Relaxed structures: InAs0.1875P0.8125/In0.5Al0.5As0.5P0.5 on In0.5Al0.5As0.5P0.5(001)

Each layer is strained to the substrate's lattice, and an alloy is one quasirandom cell.

Bulk InAs0.1875P0.8125, strained in its (001) plane (InAs0.1875P0.8125), relaxed in r2SCAN+rVV10:
{"group": "C2", "cell": {"a": 11.55, "b": 11.55, "c": 12.166, "beta": 90.0}, "sites": [["As", "2a", 0, 0.2518, 0], ["As", "4c", 0.0003, 0.9991, 0.251], ["In", "4c", 0.1242, 0.6249, 0.3749], ["In", "4c", 0.1244, 0.6246, 0.8741], ["In", "4c", 0.1245, 0.3755, 0.6258], ["In", "4c", 0.1271, 0.3779, 0.1291], ["In", "4c", 0.1271, 0.8722, 0.6212], ["In", "4c", 0.1274, 0.8724, 0.1219], ["In", "4c", 0.1275, 0.1276, 0.3781], ["In", "4c", 0.1301, 0.1249, 0.8748], ["P", "2a", 0, 0.7481, 0], ["P", "2b", 0, 0.252, 0.5], ["P", "2b", 0, 0.7481, 0.5], ["P", "4c", 0.0002, 0.5009, 0.749], ["P", "4c", 0.248, 0.4999, 0.9999], ["P", "4c", 0.2481, 0.5, 0.5], ["P", "4c", 0.249, 0.7497, 0.7491], ["P", "4c", 0.249, 0.7503, 0.2511]]}

Bulk In0.5Al0.5As0.5P0.5, strained in its (001) plane (8 Al, 8 As, 8 In and 8 P atoms), relaxed in r2SCAN+rVV10:
32
Lattice="8.1671 0 0 0 8.1671 0 0 0 11.5022" pbc="T T T"
In 8.129 0.082 0.62
Al 4.121 0.037 0.674
Al 4.163 4.043 0.708
Al 8.083 4.001 0.659
As 2.026 4.065 1.944
As 2.133 0.013 2.067
P 6.136 3.95 2.064
As 6.029 0.12 2.186
In 6.132 6.041 3.541
In 2.077 2.084 3.636
Al 6.102 2.125 3.595
In 2.03 6.083 3.589
P 8.049 2.064 4.944
P 4.215 2.177 5.054
P 8.149 6.111 5.058
As 4.098 6.008 5.174
In 8.081 0.036 6.474
In 4.163 0.086 6.523
In 8.13 4.049 6.526
Al 4.121 4.002 6.569
P 2.138 3.952 7.887
As 2.021 0.115 7.999
P 6.027 4.067 8.003
P 6.14 0.013 8.114
Al 6.142 2.073 9.348
Al 6.095 6.095 9.309
Al 2.021 2.122 9.382
In 2.082 6.041 9.354
P 8.15 2.172 10.647
As 4.096 2.055 10.753
As 8.048 6.007 10.761
As 4.216 6.114 10.874

A superlattice of the two layers (12 Al, 17 As, 36 In and 31 P atoms), relaxed in r2SCAN:
96
Lattice="8.1671 0 0 0 8.1671 0 0 0 35.505" pbc="T T T"
In 4.155 0.047 0.719
In 8.098 0.024 0.7
In 4.097 4.04 0.814
In 8.154 4.065 0.759
As 2.041 0.015 2.235
P 6.129 0 2.295
P 2.031 4.07 2.274
P 6.138 4.088 2.294
In 2.073 2.071 3.819
In 6.099 2.05 3.781
In 2.041 6.097 3.808
In 6.127 6.12 3.802
P 4.099 2.058 5.333
P 4.089 6.112 5.315
P 8.163 6.11 5.319
As 8.156 2.054 5.353
In 4.122 8.164 6.809
In 4.088 4.09 6.858
In 8.165 4.131 6.904
In 8.129 8.116 6.857
P 2.053 4.091 8.386
P 6.115 4.091 8.384
As 2.053 8.162 8.383
P 6.114 8.159 8.382
In 6.127 2.045 9.884
In 2.038 2.081 9.931
In 2.042 6.088 9.939
In 6.121 6.121 9.892
P 4.096 2.047 11.412
P 8.152 2.054 11.424
P 4.096 6.119 11.403
P 8.151 6.11 11.419
In 4.089 4.094 12.907
In 4.108 8.155 12.897
In 8.136 8.163 12.911
In 8.159 4.085 12.953
P 2.066 4.105 14.427
P 6.099 4.093 14.427
P 6.113 8.147 14.441
As 2.047 8.138 14.482
In 6.062 2.044 15.902
In 2.108 2.102 15.961
In 6.103 6.109 15.958
In 2.061 6.053 16.055
As 8.147 2.145 17.436
P 4.106 2.048 17.532
P 8.126 6.017 17.492
P 4.124 6.112 17.571
Al 4.108 0.012 18.813
Al 4.15 4.065 18.843
Al 8.089 4.1 18.873
In 8.141 8.149 18.881
As 2.042 4.086 20.131
P 6.113 3.991 20.227
As 2.166 0.002 20.273
As 5.995 0.099 20.36
Al 6.095 2.134 21.74
In 6.104 6.046 21.743
In 2.078 2.093 21.805
In 2.057 6.08 21.798
P 8.04 2.067 23.1
P 4.219 2.184 23.221
P 8.147 6.112 23.229
As 4.1 6.011 23.396
In 8.079 0.041 24.643
In 4.162 0.103 24.706
In 8.127 4.049 24.695
Al 4.122 3.993 24.755
P 2.135 3.949 26.06
As 2.018 0.12 26.178
P 6.028 4.063 26.179
P 6.142 0.016 26.292
Al 6.143 2.075 27.524
In 2.088 6.04 27.529
Al 6.095 6.093 27.482
Al 2.023 2.126 27.558
P 8.151 2.182 28.809
As 4.099 2.057 28.93
As 8.048 5.996 28.927
As 4.221 6.11 29.056
In 8.129 0.084 30.259
Al 8.084 3.994 30.336
Al 4.127 0.039 30.354
Al 4.169 4.038 30.398
As 2.023 4.055 31.625
As 2.116 0.019 31.712
As 6.055 0.131 31.847
P 6.146 3.937 31.756
In 1.993 6.097 33.237
In 6.167 6.054 33.192
In 2.059 2.065 33.309
Al 6.122 2.109 33.298
P 4.2 2.085 34.703
P 8.063 2.066 34.68
As 4.095 6.09 34.746
P 8.149 6.108 34.76
